Relaxed point defects in Zr2TiO6 (P42/mnm)

Each is one defect in a periodic cell, named by the atoms that it adds and removes. Nearby atoms may have rearranged, and its site needn't be the most stable one. Unless it was free, the lattice is the bulk crystal's, which may come from another functional.

Hf in place of one Zr atom (HfO48Ti8Zr15), loosely relaxed in r2SCAN:
72
Lattice="-9.5525 0 0 0 -9.5525 0 -4.7763 -4.7763 9.4725" pbc="T T T"
Ti -9.548 -9.549 0.001
O -8.144 -8.141 0
O -1.408 -6.185 0.002
O -3.366 -3.362 0.001
O -6.19 -1.407 0.002
O -5.685 -8.64 1.488
O -0.905 -8.648 1.516
O -8.642 -5.682 1.488
O -3.87 -5.686 1.487
O -5.688 -3.867 1.492
O -0.903 -3.86 1.491
O -8.652 -0.902 1.512
O -3.865 -0.901 1.489
Zr -7.17 -7.167 1.591
Zr -2.389 -7.169 1.582
Zr -7.177 -2.391 1.584
Zr -2.382 -2.38 1.577
Zr -4.783 -9.547 3.149
Zr -9.56 -4.774 3.149
Zr -4.774 -4.771 3.148
O -11.019 -11.018 3.243
O -6.256 -11.035 3.242
Hf -9.549 -9.544 3.155
O -8.084 -8.085 3.234
O -3.302 -8.066 3.241
O -11.037 -6.251 3.239
O -6.257 -6.257 3.243
O -8.071 -3.301 3.244
O -3.291 -3.29 3.238
Ti -11.934 -11.926 4.728
Ti -7.169 -11.932 4.731
O -8.58 -10.523 4.711
O -3.795 -10.529 4.729
O -10.522 -8.582 4.711
O -5.756 -8.574 4.737
Ti -7.166 -7.161 4.739
Ti -2.392 -7.16 4.729
O -8.574 -5.757 4.728
O -3.795 -5.757 4.733
O -10.53 -3.794 4.734
O -5.756 -3.795 4.734
O -11.03 -11.027 6.227
O -6.254 -11.027 6.223
O -8.077 -8.073 6.226
O -3.292 -8.078 6.224
O -11.025 -6.256 6.222
O -6.259 -6.254 6.225
O -8.077 -3.296 6.229
O -3.3 -3.296 6.225
Zr -9.558 -9.546 6.309
Zr -4.775 -9.549 6.318
Zr -9.553 -4.772 6.313
Zr -4.777 -4.769 6.319
Zr -11.942 -11.94 7.875
Zr -7.167 -11.932 7.876
Zr -11.937 -7.16 7.873
Zr -7.167 -7.171 7.887
O -10.465 -13.419 7.975
O -5.686 -13.414 7.981
O -13.422 -10.461 7.978
O -8.644 -10.456 7.969
O -10.46 -8.638 7.973
O -5.686 -8.643 7.975
O -13.418 -5.68 7.98
O -8.646 -5.685 7.974
O -8.141 -12.916 9.466
O -10.964 -10.96 9.469
Ti -9.555 -9.559 9.465
Ti -4.779 -9.553 9.469
O -12.918 -8.137 9.465
O -6.183 -6.178 9.464
Ti -9.554 -4.778 9.465

Hf in place of one Zr atom (HfO48Ti8Zr15, charge +2), loosely relaxed in r2SCAN:
72
Lattice="-9.5525 0 0 0 -9.5525 0 -4.7763 -4.7763 9.4725" pbc="T T T"
O -6.197 -6.182 0.006
Ti -9.539 -4.737 0.006
Ti -4.791 -0.023 0.009
O -3.278 -8.182 0.112
O -1.421 -1.352 0.125
O -5.735 -8.653 1.519
Zr -7.172 -7.146 1.488
O -3.874 -5.675 1.508
O -8.585 -5.572 1.453
O -5.691 -3.901 1.501
O -0.956 -3.893 1.51
O -3.924 -0.953 1.504
O -8.642 -0.935 1.526
Zr -2.39 -7.04 1.607
Zr -2.486 -2.476 1.633
Zr -7.133 -2.39 1.599
O -10.136 -8.413 1.667
O -8.945 -7.989 2.47
O -11.107 -11.046 3.21
Hf -9.58 -9.828 3.242
Zr -4.766 -9.536 3.158
O -3.245 -8.102 3.22
O -6.382 -6.367 3.237
Zr -4.83 -4.858 3.175
Zr -9.521 -4.776 3.153
O -6.222 -11.058 3.266
O -11.045 -6.214 3.287
O -8.092 -3.253 3.265
O -3.354 -3.346 3.288
O -8.482 -10.469 4.744
O -10.471 -8.628 4.704
O -5.837 -8.564 4.721
Ti -11.878 -7.236 4.727
O -8.556 -5.791 4.743
O -3.851 -5.8 4.74
O -10.528 -3.782 4.728
Ti -2.417 -2.396 4.747
O -3.807 -10.536 4.75
O -5.767 -3.855 4.751
Ti -7.094 -2.426 4.759
Ti -7.064 -7.031 4.955
O -10.987 -11.012 6.175
O -3.282 -8.1 6.206
O -11.021 -6.277 6.224
O -8.067 -3.309 6.22
O -3.263 -3.281 6.239
O -6.23 -11.076 6.264
Zr -4.808 -9.553 6.331
Zr -9.478 -9.531 6.346
O -8.037 -8.016 6.282
O -6.218 -6.206 6.31
Zr -9.583 -4.759 6.323
Zr -4.683 -4.722 6.305
Zr -11.883 -11.86 7.843
Zr -7.165 -12.015 7.919
Zr -11.915 -7.228 7.867
O -5.66 -13.484 8.008
O -10.417 -13.371 7.991
O -8.653 -10.507 8.004
O -13.403 -10.428 7.968
O -10.449 -8.676 7.983
O -5.672 -8.589 7.982
Zr -7.131 -7.103 8.007
O -13.405 -5.724 7.969
O -8.633 -5.653 7.994
O -12.886 -12.941 9.373
O -10.961 -6.185 9.45
Ti -14.195 -4.848 9.405
O -6.173 -10.968 9.452
Ti -9.548 -9.544 9.471
O -8.161 -8.156 9.451
O -12.921 -8.107 9.471
